Relaxed structures from a DFT study of BH2F adsorbed on Rh(211)

They can include metastable forms and reference structures, such as a clean host or a free molecule. Learned potentials proposed many of the starting structures, and made any amorphous part.

A slab (BFH2Rh72), relaxed in rev-vdW-DF2 with the first 36 atoms held:
76
Lattice="10.4379 0 0 -2.0876 10.227 0 0 0 25" pbc="T T F"
Rh 9.394 0.852 6
Rh 7.307 2.557 6
Rh 5.219 4.261 6
Rh 3.131 5.966 6
Rh 1.044 7.67 6
Rh -1.044 9.375 6
Rh 3.479 0 6.778
Rh 1.392 1.704 6.778
Rh -0.696 3.409 6.778
Rh 7.654 5.114 6.778
Rh 5.567 6.818 6.778
Rh 3.479 8.523 6.778
Rh 5.915 0.852 7.556
Rh 3.827 2.557 7.556
Rh 1.74 4.261 7.556
Rh -0.348 5.966 7.556
Rh 8.002 7.67 7.556
Rh 5.915 9.375 7.556
Rh 0 0 8.334
Rh 8.35 1.704 8.334
Rh 6.263 3.409 8.334
Rh 4.175 5.114 8.334
Rh 2.088 6.818 8.334
Rh 0 8.523 8.334
Rh 2.436 0.852 9.112
Rh 0.348 2.557 9.112
Rh 8.698 4.261 9.112
Rh 6.611 5.966 9.112
Rh 4.523 7.67 9.112
Rh 2.436 9.375 9.112
Rh 6.959 0 9.89
Rh 4.871 1.704 9.89
Rh 2.783 3.409 9.89
Rh 0.696 5.114 9.89
Rh -1.392 6.818 9.89
Rh 6.959 8.523 9.89
Rh 9.382 0.838 10.656
Rh 7.294 2.541 10.656
Rh 5.208 4.245 10.656
Rh 3.119 5.951 10.656
Rh 1.03 7.656 10.656
Rh -1.057 9.359 10.656
Rh 1.373 1.684 11.403
Rh 9.726 3.386 11.403
Rh 7.641 5.086 11.399
Rh 5.555 6.797 11.394
Rh 3.461 8.507 11.394
Rh 1.368 10.209 11.399
Rh 5.902 0.86 12.187
Rh 3.81 2.569 12.208
Rh 1.738 4.26 12.177
Rh -0.333 5.951 12.208
Rh 8.012 7.66 12.186
Rh 5.915 9.375 12.177
Rh 0 0 13.042
Rh 8.35 1.704 13.042
Rh 6.249 3.408 13.034
Rh 4.181 5.128 13.022
Rh 2.1 6.827 13.022
Rh 0.002 8.51 13.034
Rh 2.428 0.817 13.694
Rh 0.333 2.539 13.691
Rh 8.665 4.247 13.694
Rh 6.603 5.96 13.695
Rh 4.522 7.669 13.691
Rh 2.431 9.366 13.695
Rh 4.836 1.652 14.422
Rh 9.001 6.774 14.421
Rh 6.924 8.484 14.415
Rh 4.84 10.185 14.415
Rh 2.782 3.39 14.482
Rh 0.677 5.11 14.482
B 2.175 4.795 15.896
H 2.589 3.408 16.14
H 0.735 4.929 16.142
F 2.809 5.568 16.771

A slab (BFH2Rh72), relaxed in rev-vdW-DF2 with the first 36 atoms held:
76
Lattice="10.4379 0 0 -2.0876 10.227 0 0 0 25" pbc="T T F"
Rh 9.394 0.852 6
Rh 7.307 2.557 6
Rh 5.219 4.261 6
Rh 3.131 5.966 6
Rh 1.044 7.67 6
Rh -1.044 9.375 6
Rh 3.479 0 6.778
Rh 1.392 1.704 6.778
Rh -0.696 3.409 6.778
Rh 7.654 5.114 6.778
Rh 5.567 6.818 6.778
Rh 3.479 8.523 6.778
Rh 5.915 0.852 7.556
Rh 3.827 2.557 7.556
Rh 1.74 4.261 7.556
Rh -0.348 5.966 7.556
Rh 8.002 7.67 7.556
Rh 5.915 9.375 7.556
Rh 0 0 8.334
Rh 8.35 1.704 8.334
Rh 6.263 3.409 8.334
Rh 4.175 5.114 8.334
Rh 2.088 6.818 8.334
Rh 0 8.523 8.334
Rh 2.436 0.852 9.112
Rh 0.348 2.557 9.112
Rh 8.698 4.261 9.112
Rh 6.611 5.966 9.112
Rh 4.523 7.67 9.112
Rh 2.436 9.375 9.112
Rh 6.959 0 9.89
Rh 4.871 1.704 9.89
Rh 2.783 3.409 9.89
Rh 0.696 5.114 9.89
Rh -1.392 6.818 9.89
Rh 6.959 8.523 9.89
Rh 9.384 0.84 10.656
Rh 7.295 2.542 10.658
Rh 5.206 4.248 10.656
Rh 3.12 5.952 10.662
Rh 1.033 7.655 10.656
Rh -1.056 9.36 10.658
Rh 1.378 1.687 11.404
Rh 9.727 3.392 11.404
Rh 7.637 5.086 11.402
Rh 5.554 6.8 11.396
Rh 3.464 8.506 11.396
Rh 1.368 10.205 11.402
Rh 5.91 0.857 12.182
Rh 3.82 2.554 12.183
Rh 1.74 4.262 12.2
Rh -0.349 5.958 12.183
Rh 8.008 7.666 12.182
Rh 5.915 9.375 12.181
Rh 8.347 1.704 13.042
Rh 6.256 3.408 13.034
Rh 4.172 5.123 13.024
Rh 2.098 6.817 13.024
Rh 0 8.516 13.034
Rh -2.087 10.223 13.042
Rh 2.43 0.817 13.693
Rh 0.31 2.51 13.746
Rh 8.665 4.249 13.693
Rh 6.6 5.959 13.695
Rh 4.521 7.668 13.698
Rh 2.432 9.363 13.695
Rh 4.834 1.657 14.445
Rh 9.007 6.772 14.445
Rh 6.925 8.48 14.416
Rh 4.837 10.186 14.416
Rh 2.779 3.362 14.486
Rh 0.651 5.099 14.486
H 3.958 2.693 15.593
B 0.993 3.347 15.586
H -0.241 6.121 15.593
F 0.699 2.987 16.816
